Relaxed structures from a DFT study of interstitial H in Si3N4 (P63/m)

They can include metastable forms and reference structures, such as a clean host or a free molecule. Learned potentials proposed many of the starting structures, and made any amorphous part.

A periodic cell (HN96Si72, net moment 1 μB), relaxed in HSE06:
169
Lattice="0 -13.173 0 11.4082 -6.5865 0 -3.8027 6.5865 11.6245" pbc="T T T"
N 8.624 -15.346 0.728
Si 5.397 -14.694 0.727
Si 10.027 -14.325 0.727
N 5.214 -12.969 0.727
N 1.373 -11.201 0.725
N 8.978 -11.204 0.727
Si -0.213 -10.492 0.727
Si 7.392 -10.5 0.727
N 0.001 -8.778 0.728
N 4.82 -8.761 0.727
N 7.601 -8.783 0.728
Si 1.593 -8.105 0.727
Si 9.193 -8.112 0.727
Si 6.223 -7.741 0.727
N 1.411 -6.38 0.727
N 9.014 -6.384 0.725
N 5.178 -4.618 0.727
Si 3.593 -3.914 0.727
N 1.022 -2.175 0.725
N 3.806 -2.199 0.728
Si 2.429 -1.156 0.727
N 10.389 -17.584 2.179
Si 7.818 -15.848 2.18
N 6.232 -15.144 2.181
N 2.394 -13.378 2.179
N 9.999 -13.377 2.181
Si 5.183 -12.02 2.18
Si 2.21 -11.653 2.179
Si 9.816 -11.652 2.18
N 3.802 -10.978 2.179
N 6.586 -10.998 2.181
Si 4.014 -9.262 2.18
N 2.429 -8.557 2.18
N 10.033 -8.557 2.179
N 6.196 -6.792 2.18
Si 1.38 -5.432 2.18
Si 8.987 -5.433 2.179
Si 6.014 -5.066 2.18
N 0 -4.39 2.179
N 2.784 -4.412 2.18
N 7.606 -4.391 2.179
Si 0.212 -2.674 2.179
N 8.625 -15.348 3.633
Si 5.395 -14.694 3.633
Si 10.028 -14.327 3.633
N 5.212 -12.969 3.633
N 1.374 -11.203 3.632
N 8.98 -11.202 3.633
Si -0.212 -10.498 3.632
Si 7.394 -10.498 3.633
N 0 -8.782 3.633
N 4.822 -8.762 3.633
N 7.606 -8.782 3.633
Si 1.592 -8.107 3.633
Si 9.198 -8.107 3.632
Si 6.225 -7.741 3.633
N 1.409 -6.381 3.632
N 9.016 -6.382 3.632
N 5.178 -4.616 3.632
Si 3.592 -3.912 3.633
N 1.019 -2.175 3.632
N 3.803 -2.196 3.633
Si 2.422 -1.154 3.632
Si 5.183 -12.019 5.086
Si 2.211 -11.653 5.085
N 3.803 -10.978 5.086
N 6.586 -10.998 5.086
Si 4.014 -9.262 5.086
N 2.429 -8.557 5.085
N -1.409 -6.791 5.086
N 6.196 -6.792 5.085
Si 1.38 -5.432 5.086
Si 8.986 -5.432 5.085
Si -1.592 -5.066 5.086
Si 6.014 -5.066 5.086
N 0 -4.391 5.086
N 2.784 -4.412 5.085
N 7.606 -4.391 5.086
Si 0.211 -2.675 5.085
Si 7.817 -2.675 5.086
N -1.374 -1.97 5.085
N 6.231 -1.97 5.086
N 2.393 -0.205 5.085
N -1.019 2.175 5.085
N 8.624 -15.348 6.54
N 5.213 -12.968 6.54
N 1.375 -11.203 6.538
N 8.979 -11.203 6.54
Si -0.211 -10.498 6.538
Si 7.394 -10.498 6.539
N 0 -8.782 6.538
N 4.822 -8.762 6.538
N 7.605 -8.782 6.538
Si 1.592 -8.107 6.538
Si 9.197 -8.107 6.538
Si -1.38 -7.741 6.539
Si 6.225 -7.741 6.539
N 1.409 -6.382 6.538
N 9.014 -6.381 6.538
N 5.177 -4.616 6.538
Si 3.591 -3.912 6.538
N 1.019 -2.176 6.538
N 3.803 -2.196 6.538
Si 5.395 -1.521 6.539
Si 2.422 -1.155 6.538
Si 5.184 -12.02 7.993
N 3.804 -10.978 7.992
N 6.586 -10.997 7.993
Si 4.015 -9.261 7.992
N 2.429 -8.557 7.991
N -1.408 -6.792 7.993
N 6.196 -6.791 7.991
Si 1.38 -5.433 7.992
Si -1.593 -5.066 7.993
Si 6.013 -5.065 7.992
N -0.001 -4.392 7.992
N 2.783 -4.412 7.991
N 7.605 -4.39 7.992
Si 0.211 -2.675 7.991
Si 7.817 -2.674 7.993
N -1.374 -1.97 7.991
N 6.231 -1.971 7.993
N 2.393 -0.205 7.991
Si -2.422 1.155 7.991
Si 2.212 1.52 7.991
N -1.019 2.175 7.991
Si 7.392 -10.492 9.445
N 0.003 -8.785 9.443
N 4.822 -8.76 9.444
N 7.606 -8.778 9.443
Si 1.594 -8.108 9.445
Si -1.374 -7.743 9.445
Si 6.225 -7.739 9.445
N 1.411 -6.382 9.444
N -2.43 -4.614 9.446
N 5.176 -4.618 9.444
Si 3.59 -3.913 9.445
N 1.017 -2.175 9.444
N 3.799 -2.197 9.443
Si -2.21 -1.519 9.444
Si 5.39 -1.525 9.445
Si 2.42 -1.154 9.444
N -2.392 0.206 9.444
N 5.211 0.203 9.446
N 1.375 1.968 9.444
Si -0.21 2.673 9.444
N -2.781 4.411 9.446
H 7.605 -13.173 10.897
Si 5.183 -12.018 10.898
N 3.802 -10.978 10.898
N 6.57 -10.968 10.898
Si 4.016 -9.262 10.898
N 2.43 -8.557 10.898
N -1.375 -6.792 10.898
N 6.196 -6.79 10.898
Si 1.379 -5.434 10.898
Si -1.591 -5.066 10.898
Si 6.013 -5.064 10.898
N 0 -4.39 10.898
N 2.782 -4.413 10.898
N 7.607 -4.392 10.898
Si 0.211 -2.674 10.898
Si 7.816 -2.675 10.898
N -1.375 -1.969 10.898
N 6.214 -2 10.898
N 2.393 -0.206 10.898
Si -2.421 1.155 10.898
Si 2.211 1.519 10.898
N -1.018 2.175 10.898

A periodic cell (HN96Si72, charge +1), relaxed in HSE06:
169
Lattice="0 -13.173 0 11.4082 -6.5865 0 -3.8027 6.5865 11.6245" pbc="T T T"
N 8.622 -15.345 0.726
Si 5.479 -14.646 0.713
Si 10.031 -14.326 0.726
N 5.218 -12.955 0.723
N 1.373 -11.206 0.726
N 8.978 -11.204 0.727
Si -0.214 -10.496 0.726
Si 7.396 -10.496 0.726
N 0 -8.782 0.728
N 4.821 -8.759 0.727
N 7.605 -8.782 0.725
Si 1.592 -8.11 0.726
Si 9.195 -8.107 0.726
Si 6.226 -7.743 0.726
N 1.413 -6.381 0.725
N 9.017 -6.382 0.727
N 5.185 -4.627 0.723
Si 3.59 -4.009 0.713
N 1.006 -2.176 0.723
Si 2.339 -1.105 0.713
N 3.803 -2.195 0.858
H 3.803 -2.196 1.928
N 10.388 -17.582 2.18
Si 7.831 -15.855 2.181
N 6.237 -15.136 2.179
N 2.384 -13.376 2.179
N 10.002 -13.378 2.18
Si 5.187 -12.004 2.184
Si 9.811 -11.655 2.18
Si 2.21 -11.637 2.181
N 3.803 -10.975 2.178
N 6.589 -10.995 2.18
Si 4.015 -9.256 2.18
N 2.427 -8.559 2.18
N 10.031 -8.556 2.18
N 6.197 -6.795 2.18
Si 1.368 -5.441 2.181
Si 8.991 -5.435 2.18
Si 6.024 -5.076 2.184
N -0.002 -4.392 2.178
N 2.787 -4.42 2.179
N 7.607 -4.392 2.178
Si 0.197 -2.679 2.184
N 8.625 -15.346 3.633
Si 5.419 -14.676 3.645
Si 10.03 -14.326 3.634
N 5.21 -12.963 3.632
N 1.373 -11.203 3.633
N 8.98 -11.204 3.633
Si -0.214 -10.497 3.634
Si 7.396 -10.496 3.635
N 0 -8.782 3.636
N 4.821 -8.761 3.633
N 7.605 -8.782 3.632
Si 1.592 -8.11 3.634
Si 9.195 -8.106 3.635
Si 6.225 -7.743 3.635
N 1.411 -6.382 3.633
N 9.016 -6.381 3.633
N 5.182 -4.617 3.632
Si 3.595 -3.942 3.645
N 1.016 -2.179 3.633
N 3.803 -2.195 3.563
Si 2.395 -1.142 3.645
Si 5.184 -12.012 5.091
Si 2.211 -11.646 5.087
N 3.803 -10.976 5.085
N 6.587 -10.997 5.086
Si 4.014 -9.259 5.087
N 2.426 -8.559 5.086
N -1.406 -6.792 5.086
N 6.197 -6.792 5.086
Si 1.375 -5.435 5.087
Si 8.988 -5.433 5.086
Si -1.594 -5.067 5.086
Si 6.019 -5.07 5.091
N -0.001 -4.392 5.085
N 2.782 -4.41 5.087
N 7.607 -4.391 5.085
Si 0.205 -2.677 5.091
Si 7.822 -2.678 5.087
N -1.375 -1.97 5.086
N 6.231 -1.973 5.087
N 2.396 -0.204 5.087
N -1.02 2.178 5.086
N 8.624 -15.346 6.538
N 5.211 -12.967 6.538
N 1.373 -11.204 6.538
N 8.979 -11.205 6.539
Si -0.211 -10.498 6.538
Si 7.395 -10.497 6.54
N 4.82 -8.76 6.54
N 7.605 -8.782 6.539
Si 1.592 -8.107 6.538
Si 9.196 -8.107 6.54
Si -1.38 -7.741 6.538
Si 6.225 -7.742 6.54
N 1.411 -6.382 6.538
N 9.017 -6.38 6.539
N 5.178 -4.616 6.539
Si 3.594 -3.913 6.542
N 1.019 -2.176 6.539
N 3.803 -2.195 6.513
Si 5.394 -1.517 6.542
Si 2.42 -1.156 6.542
N 0 -8.782 6.554
Si 5.184 -12.017 7.993
N 3.802 -10.977 7.992
N 6.586 -10.997 7.992
Si 4.014 -9.262 7.99
N 2.424 -8.56 7.993
N -1.404 -6.794 7.994
N 6.197 -6.791 7.992
Si 1.381 -5.429 7.988
Si -1.591 -5.065 7.99
Si 6.014 -5.067 7.993
N 0 -4.391 7.992
N 2.784 -4.409 7.99
N 7.606 -4.39 7.992
Si 0.21 -2.674 7.993
Si 7.814 -2.676 7.988
N -1.375 -1.971 7.992
N 6.229 -1.971 7.99
N 2.395 -0.206 7.991
Si -2.423 1.155 7.99
Si 2.213 1.519 7.988
N -1.019 2.181 7.993
Si 7.392 -10.497 9.443
N 4.821 -8.76 9.444
N 7.605 -8.782 9.446
Si 1.593 -8.1 9.438
Si -1.387 -7.743 9.438
Si 6.227 -7.74 9.443
N 1.409 -6.379 9.444
N -2.429 -4.617 9.444
N 5.177 -4.617 9.444
Si 3.594 -3.91 9.442
N 1.019 -2.174 9.444
N 3.803 -2.195 9.436
Si -2.211 -1.523 9.443
Si 5.392 -1.519 9.442
Si 2.422 -1.157 9.442
N -2.392 0.205 9.444
N 5.213 0.205 9.444
N 1.377 1.969 9.444
Si -0.206 2.671 9.438
N -2.786 4.41 9.444
N 0 -8.782 9.508
Si 5.189 -12.023 10.897
N 3.806 -10.98 10.899
N 6.586 -10.996 10.898
Si 4.029 -9.27 10.894
N 2.431 -8.561 10.892
N -1.406 -6.787 10.892
N 6.198 -6.792 10.898
Si 1.383 -5.417 10.887
Si 6.007 -5.069 10.897
Si -1.591 -5.048 10.894
N 0.001 -4.386 10.899
N 2.786 -4.407 10.896
N 7.601 -4.392 10.899
Si 0.212 -2.668 10.897
Si 7.803 -2.68 10.887
N -1.376 -1.972 10.898
N 6.227 -1.97 10.896
N 2.396 -0.209 10.896
Si -2.438 1.146 10.894
Si 2.223 1.511 10.887
N -1.024 2.175 10.892

A periodic cell (HN96Si72, charge -1), relaxed in HSE06:
169
Lattice="0 -13.173 0 11.4082 -6.5865 0 -3.8027 6.5865 11.6245" pbc="T T T"
N 8.628 -15.364 0.731
Si 5.434 -14.686 0.728
Si 2.507 -14.303 0.727
Si 10.03 -14.346 0.731
N 5.233 -12.961 0.726
N 1.384 -11.207 0.725
N 8.981 -11.243 0.729
Si -0.205 -10.512 0.727
Si 7.411 -10.503 0.726
H 10.719 -9.746 0.727
N 0.005 -8.796 0.727
N 4.822 -8.752 0.722
N 7.608 -8.787 0.725
Si 1.595 -8.116 0.726
Si 9.2 -8.092 0.726
Si 6.234 -7.742 0.722
N 1.426 -6.396 0.728
N 8.981 -6.363 0.726
N 5.186 -4.618 0.725
Si 3.599 -3.905 0.727
N 3.864 -2.195 0.727
N 1.159 -2.143 0.727
Si 0.133 -2.703 2.017
N 10.391 -17.593 2.181
Si 7.823 -15.849 2.193
N 6.251 -15.128 2.189
N 2.447 -13.361 2.183
N 9.994 -13.408 2.187
Si 5.193 -12.013 2.179
Si 2.226 -11.651 2.179
Si 9.831 -11.681 2.188
N 3.815 -10.969 2.176
N 6.594 -10.99 2.18
Si 4.02 -9.257 2.176
N 2.429 -8.57 2.181
N 10.013 -8.451 2.219
N 6.195 -6.792 2.179
Si 1.395 -5.446 2.189
Si 8.976 -5.429 2.184
Si 6.013 -5.065 2.181
N 2.803 -4.429 2.176
N 7.601 -4.385 2.188
N 0.014 -4.45 2.254
Si 5.386 -14.691 3.632
Si 10.031 -14.34 3.645
N 5.223 -12.964 3.63
N 1.376 -11.207 3.628
N 8.978 -11.217 3.635
Si -0.21 -10.507 3.634
Si 7.403 -10.492 3.633
N 0.005 -8.792 3.638
N 4.819 -8.757 3.634
N 7.603 -8.775 3.646
Si 1.598 -8.119 3.637
Si 6.225 -7.738 3.634
N 1.437 -6.4 3.643
N 5.178 -4.613 3.635
Si 3.588 -3.91 3.629
N 0.987 -2.192 3.571
N 3.796 -2.195 3.628
Si 2.382 -1.179 3.608
N 8.629 -15.359 3.652
Si 9.189 -8.069 3.653
N 8.978 -6.351 3.654
Si 0.211 -2.673 5.034
Si 5.187 -12.017 5.079
Si 2.21 -11.665 5.079
N 3.802 -10.983 5.079
N 6.587 -10.992 5.085
Si 4.014 -9.267 5.085
N 2.427 -8.572 5.093
N -1.407 -6.8 5.096
N 6.191 -6.788 5.088
Si 1.38 -5.434 5.084
Si 8.973 -5.416 5.101
Si -1.588 -5.071 5.088
Si 6.009 -5.061 5.091
N -0.001 -4.396 5.097
N 2.784 -4.413 5.085
N 7.595 -4.38 5.103
Si 7.811 -2.668 5.108
N -1.378 -1.963 5.09
N 6.226 -1.963 5.085
N 2.378 -0.216 5.07
N -1.021 2.176 5.089
N 5.207 -12.962 6.532
N 1.372 -11.206 6.531
N 8.979 -11.212 6.542
Si -0.213 -10.499 6.541
Si 7.398 -10.497 6.537
N -0.002 -8.784 6.543
N 4.821 -8.76 6.537
N 7.607 -8.781 6.541
Si 1.589 -8.109 6.541
Si 9.201 -8.105 6.539
Si 6.226 -7.74 6.539
N 1.414 -6.384 6.539
N 9.011 -6.379 6.545
N 5.171 -4.618 6.544
Si 3.588 -3.908 6.537
N 1.014 -2.185 6.515
N 3.799 -2.193 6.532
Si 5.391 -1.516 6.536
Si 2.41 -1.16 6.523
N 8.616 -15.349 6.564
Si -1.389 -7.747 6.554
Si 5.173 -12.002 7.977
N 3.793 -10.967 7.973
N 6.586 -10.996 7.988
Si 4.008 -9.255 7.989
N 2.424 -8.553 7.995
N -1.419 -6.804 8.007
N 6.199 -6.794 7.994
Si 1.385 -5.434 7.992
Si -1.591 -5.08 7.995
Si 6.016 -5.065 7.996
N 0 -4.401 7.993
N 2.782 -4.406 7.992
N 7.603 -4.391 7.987
Si 0.213 -2.684 7.972
Si 7.814 -2.668 8.044
N -1.373 -1.984 7.985
N 6.224 -1.961 7.985
N 2.384 -0.205 7.978
Si -2.425 1.155 7.999
Si 2.206 1.52 7.984
N -1.018 2.173 7.993
Si 7.397 -10.506 9.444
N 4.828 -8.772 9.439
N 7.612 -8.791 9.442
Si 1.583 -8.105 9.448
Si 6.231 -7.752 9.442
N 1.422 -6.379 9.445
N -2.426 -4.622 9.447
N 5.174 -4.628 9.449
Si 3.598 -3.905 9.444
N 1.015 -2.174 9.431
N 3.799 -2.189 9.429
Si -2.202 -1.532 9.44
Si 5.384 -1.483 9.424
Si 2.419 -1.154 9.433
N -2.366 0.187 9.438
N 5.175 0.236 9.423
N 1.377 1.973 9.44
Si -0.214 2.676 9.449
N -0.007 -8.783 9.451
Si -1.42 -7.765 9.469
N -2.817 4.398 9.507
N 7.62 -4.449 10.826
Si 5.174 -12.015 10.893
N 3.798 -10.971 10.891
N 6.588 -11.007 10.897
Si 4.02 -9.263 10.895
N 2.448 -8.542 10.891
N -1.355 -6.775 10.894
N 6.191 -6.82 10.899
Si 1.39 -5.427 10.895
Si -1.577 -5.065 10.896
Si 6.028 -5.093 10.895
N 0.012 -4.384 10.898
N 2.79 -4.404 10.897
Si 0.218 -2.671 10.891
N -1.373 -1.984 10.896
N 6.209 -1.865 10.857
N 2.391 -0.206 10.89
Si -2.408 1.141 10.892
Si 2.21 1.52 10.894
N -1 2.158 10.902
Si 7.738 -2.702 11.06

A periodic cell (HN96Si72, charge +1), relaxed in HSE06:
169
Lattice="0 -13.173 0 11.4082 -6.5865 0 -3.8027 6.5865 11.6245" pbc="T T T"
N 8.628 -15.349 0.725
Si 5.402 -14.687 0.724
Si 10.029 -14.331 0.729
N 5.211 -12.964 0.725
N 1.375 -11.201 0.726
N 8.999 -11.171 0.719
Si -0.209 -10.495 0.728
Si 7.394 -10.507 0.725
N 0.002 -8.781 0.724
N 4.827 -8.762 0.727
N 7.61 -8.783 0.707
Si 1.596 -8.112 0.73
Si 6.216 -7.733 0.725
N 1.416 -6.384 0.73
N 9.021 -6.369 0.728
N 5.172 -4.618 0.726
Si 3.592 -3.905 0.73
N 1.034 -2.174 0.728
N 3.81 -2.191 0.724
Si 2.444 -1.14 0.731
Si 9.156 -8.08 0.801
N 10.393 -17.58 2.181
Si 7.819 -15.843 2.178
N 6.235 -15.139 2.175
N 2.395 -13.372 2.181
N 9.998 -13.371 2.174
Si 5.185 -12.015 2.178
Si 2.214 -11.644 2.182
Si 9.824 -11.647 2.18
N 3.807 -10.973 2.178
N 6.593 -10.996 2.176
Si 4.017 -9.258 2.183
N 2.432 -8.556 2.181
N 10.042 -8.55 2.19
N 6.207 -6.79 2.177
Si 1.388 -5.431 2.183
Si 8.989 -5.415 2.193
Si 6.014 -5.063 2.18
N 0.007 -4.386 2.172
N 2.784 -4.403 2.18
N 7.605 -4.387 2.178
Si 0.223 -2.676 2.19
N 8.63 -15.344 3.628
Si 5.399 -14.688 3.625
Si 10.031 -14.321 3.63
N 5.216 -12.963 3.629
N 1.377 -11.198 3.634
N 8.988 -11.193 3.629
Si -0.206 -10.491 3.636
Si 7.4 -10.495 3.632
N 0.003 -8.775 3.63
N 4.827 -8.758 3.632
N 7.612 -8.777 3.626
Si 1.596 -8.103 3.634
Si 6.228 -7.737 3.634
N 1.414 -6.377 3.633
N 9.02 -6.376 3.636
N 5.18 -4.614 3.632
Si 3.596 -3.907 3.634
N 1.024 -2.168 3.635
N 3.807 -2.19 3.632
Si 2.429 -1.148 3.636
Si 9.201 -8.1 3.654
Si 5.187 -12.011 5.079
Si 2.215 -11.647 5.087
N 3.807 -10.972 5.086
N 6.592 -10.992 5.082
Si 4.018 -9.256 5.086
N 2.432 -8.553 5.086
N -1.406 -6.785 5.082
N 6.201 -6.787 5.086
Si 1.385 -5.428 5.086
Si 8.991 -5.426 5.091
Si -1.586 -5.06 5.085
Si 6.018 -5.062 5.085
N 0.006 -4.386 5.083
N 2.788 -4.405 5.087
N 7.61 -4.386 5.087
Si 0.219 -2.671 5.091
Si 7.824 -2.671 5.08
N -1.367 -1.966 5.095
N 6.238 -1.967 5.076
N 2.4 -0.2 5.088
N -1.016 2.182 5.087
N 8.629 -15.341 6.535
N 5.218 -12.963 6.534
N 1.376 -11.201 6.541
N 8.984 -11.196 6.537
Si -0.207 -10.492 6.538
Si 7.399 -10.491 6.535
N 0.004 -8.777 6.539
N 4.826 -8.758 6.539
N 7.609 -8.775 6.539
Si 1.596 -8.102 6.537
Si 9.201 -8.103 6.545
Si -1.374 -7.734 6.534
Si 6.227 -7.735 6.538
N 1.413 -6.377 6.538
N 9.019 -6.377 6.542
N 5.185 -4.608 6.54
Si 3.597 -3.908 6.537
N 1.026 -2.171 6.542
N 3.81 -2.191 6.545
Si 5.399 -1.514 6.516
Si 2.427 -1.149 6.539
Si 5.186 -12.002 7.977
N 3.803 -10.973 7.994
N 6.591 -10.993 7.989
Si 4.015 -9.256 7.989
N 2.432 -8.552 7.99
N -1.408 -6.785 7.989
N 6.196 -6.785 7.995
Si 1.382 -5.429 7.989
Si -1.589 -5.058 7.989
Si 6.021 -5.061 7.989
N 0.004 -4.386 7.992
N 2.791 -4.41 7.993
N 7.613 -4.386 7.999
Si 0.216 -2.672 7.992
Si 7.829 -2.676 7.981
N -1.37 -1.969 7.995
N 6.239 -1.963 7.98
N 2.405 -0.203 7.996
Si -2.414 1.156 7.992
Si 2.211 1.524 7.992
N -1.019 2.184 7.993
Si 7.397 -10.495 9.442
N 0.007 -8.777 9.446
N 4.825 -8.763 9.443
N 7.607 -8.781 9.447
Si 1.599 -8.101 9.442
Si -1.359 -7.727 9.439
Si 6.226 -7.744 9.44
N 1.409 -6.377 9.443
N -2.427 -4.614 9.444
Si 3.592 -3.92 9.444
N 1.025 -2.175 9.447
Si -2.207 -1.525 9.446
Si 5.353 -1.494 9.369
Si 2.414 -1.146 9.448
N -2.387 0.202 9.444
N 5.218 0.218 9.442
N 1.369 1.968 9.446
Si -0.21 2.682 9.442
N -2.768 4.413 9.442
N 5.196 -4.585 9.451
N 3.808 -2.197 9.464
Si 5.164 -11.992 10.897
N 3.792 -10.966 10.898
N 6.59 -11.009 10.897
Si 4.014 -9.249 10.896
N 2.432 -8.548 10.895
N -1.416 -6.786 10.897
N 6.189 -6.799 10.897
Si 1.38 -5.432 10.896
Si -1.589 -5.056 10.898
Si 6.004 -5.089 10.897
N 0.004 -4.388 10.897
N 2.79 -4.415 10.897
N 7.6 -4.414 10.898
Si 0.213 -2.674 10.899
N -1.371 -1.97 10.9
N 6.346 -1.791 10.898
H 6.853 -0.895 10.898
N 2.402 -0.199 10.899
Si -2.408 1.132 10.899
Si 2.203 1.526 10.898
N -1.037 2.199 10.898
Si -3.468 3.828 10.898

A periodic cell (HN96Si72, net moment 1 μB), relaxed in HSE06:
169
Lattice="0 -13.173 0 11.4082 -6.5865 0 -3.8027 6.5865 11.6245" pbc="T T T"
N 8.621 -15.352 0.722
Si 5.47 -14.637 0.711
Si 10.026 -14.331 0.725
N 5.227 -12.939 0.715
N 1.375 -11.196 0.725
N 8.956 -11.218 0.715
Si -0.218 -10.505 0.731
Si 7.387 -10.492 0.711
N -0.011 -8.794 0.731
N 4.821 -8.752 0.726
N 7.607 -8.784 0.718
Si 1.578 -8.118 0.726
Si 9.195 -8.108 0.725
Si 6.232 -7.739 0.724
N 1.351 -6.406 0.721
N 9.02 -6.383 0.726
N 5.222 -4.688 0.688
N 0.993 -2.163 0.726
Si 2.334 -1.095 0.71
N 3.796 -2.141 0.845
Si 3.66 -3.991 0.88
H 3.819 -2.152 1.916
N 10.392 -17.596 2.185
Si 7.824 -15.852 2.18
N 6.243 -15.116 2.176
N 2.368 -13.363 2.18
N 9.984 -13.385 2.18
Si 5.186 -11.996 2.179
Si 9.766 -11.662 2.178
Si 2.208 -11.631 2.183
N 3.802 -10.967 2.177
N 6.584 -10.982 2.174
Si 4.011 -9.247 2.179
N 2.419 -8.56 2.181
N 10.023 -8.554 2.181
N 6.217 -6.796 2.179
Si 1.268 -5.479 2.182
Si 8.984 -5.436 2.184
Si 6.018 -5.062 2.181
N 2.638 -4.469 2.182
N -0.068 -4.394 2.177
N 7.613 -4.387 2.179
Si 0.191 -2.688 2.183
Si 3.657 -3.928 3.48
N 8.623 -15.353 3.635
Si 5.407 -14.668 3.64
Si 10.025 -14.331 3.636
N 5.218 -12.949 3.629
N 1.374 -11.193 3.636
N 8.957 -11.217 3.64
Si -0.219 -10.505 3.641
Si 7.387 -10.492 3.636
N -0.011 -8.794 3.637
N 4.82 -8.754 3.633
N 7.607 -8.783 3.636
Si 1.578 -8.118 3.637
Si 9.195 -8.106 3.638
Si 6.231 -7.739 3.634
N 1.347 -6.408 3.64
N 9.019 -6.381 3.642
N 1.001 -2.167 3.629
N 3.795 -2.155 3.584
Si 2.39 -1.137 3.646
N 5.214 -4.67 3.66
N 2.818 -4.404 5.018
Si 5.181 -12.009 5.09
Si 2.206 -11.641 5.09
N 3.799 -10.972 5.085
N 6.58 -10.988 5.091
Si 4.014 -9.255 5.085
N 2.426 -8.559 5.085
N -1.417 -6.795 5.087
N 6.222 -6.813 5.101
Si 1.412 -5.415 5.061
Si 8.994 -5.434 5.099
Si -1.587 -5.069 5.083
Si 6.031 -5.093 5.106
N 0.006 -4.392 5.078
N 7.616 -4.396 5.1
Si 0.208 -2.679 5.086
Si 7.819 -2.683 5.087
N -1.378 -1.974 5.091
N 6.234 -1.966 5.081
N 2.376 -0.194 5.091
N -1.013 2.174 5.103
N 8.626 -15.35 6.539
N 5.212 -12.967 6.536
N 1.374 -11.195 6.543
N 8.983 -11.209 6.537
Si 7.4 -10.502 6.541
N 4.82 -8.762 6.541
Si 1.593 -8.095 6.535
Si 9.201 -8.107 6.547
Si 6.233 -7.753 6.548
Si -1.383 -7.739 6.538
N 1.423 -6.371 6.523
N 5.188 -4.62 6.542
Si 3.598 -3.921 6.485
N 1.018 -2.176 6.536
N 3.805 -2.196 6.507
Si 5.393 -1.521 6.534
Si 2.423 -1.159 6.534
Si -0.21 -10.491 6.56
N 0.002 -8.774 6.556
N 7.613 -8.79 6.552
N 9.029 -6.38 6.554
Si 5.186 -12.02 7.991
N 3.804 -10.98 7.988
N 6.589 -10.998 7.993
Si 4.012 -9.264 7.99
N 2.425 -8.554 7.991
N -1.406 -6.793 7.994
N 6.202 -6.796 7.995
Si 1.391 -5.424 7.972
Si -1.587 -5.065 7.989
Si 6.019 -5.07 7.992
N 0.004 -4.391 7.988
N 2.794 -4.409 7.962
N 7.611 -4.394 7.999
Si 0.212 -2.675 7.99
Si 7.818 -2.679 7.989
N -1.372 -1.97 7.999
N 6.235 -1.972 7.984
N 2.399 -0.21 7.985
Si -2.409 1.16 8.008
Si 2.212 1.516 7.987
N -1.011 2.19 8.023
Si 7.396 -10.492 9.443
N 4.823 -8.764 9.442
Si 1.591 -8.097 9.438
Si -1.386 -7.743 9.441
Si 6.225 -7.74 9.447
N 1.411 -6.373 9.434
N -2.426 -4.606 9.438
N 5.183 -4.623 9.443
Si 3.6 -3.917 9.418
N 1.021 -2.177 9.441
N 3.812 -2.205 9.418
Si 5.398 -1.525 9.437
Si 2.433 -1.171 9.43
N 5.22 0.2 9.441
N 1.385 1.965 9.44
N -2.786 4.411 9.445
N 0.002 -8.777 9.512
N 7.608 -8.777 9.451
Si -2.207 -1.51 9.451
N -2.372 0.217 9.462
Si -0.202 2.666 9.497
Si 5.194 -12.026 10.895
N 3.816 -10.986 10.882
N 6.593 -11.003 10.896
Si 4.024 -9.276 10.893
N 2.434 -8.553 10.89
N -1.429 -6.774 10.884
N 6.189 -6.796 10.899
Si 1.383 -5.411 10.877
Si 6.016 -5.071 10.897
Si -1.594 -5.042 10.891
N -0.001 -4.382 10.895
N 2.781 -4.397 10.876
N 7.611 -4.393 10.904
Si 0.213 -2.664 10.897
Si 7.807 -2.682 10.892
N -1.376 -1.972 10.902
N 6.226 -1.975 10.894
N 2.425 -0.232 10.878
Si -2.395 1.169 10.923
Si 2.237 1.484 10.868
N -0.983 2.185 10.968
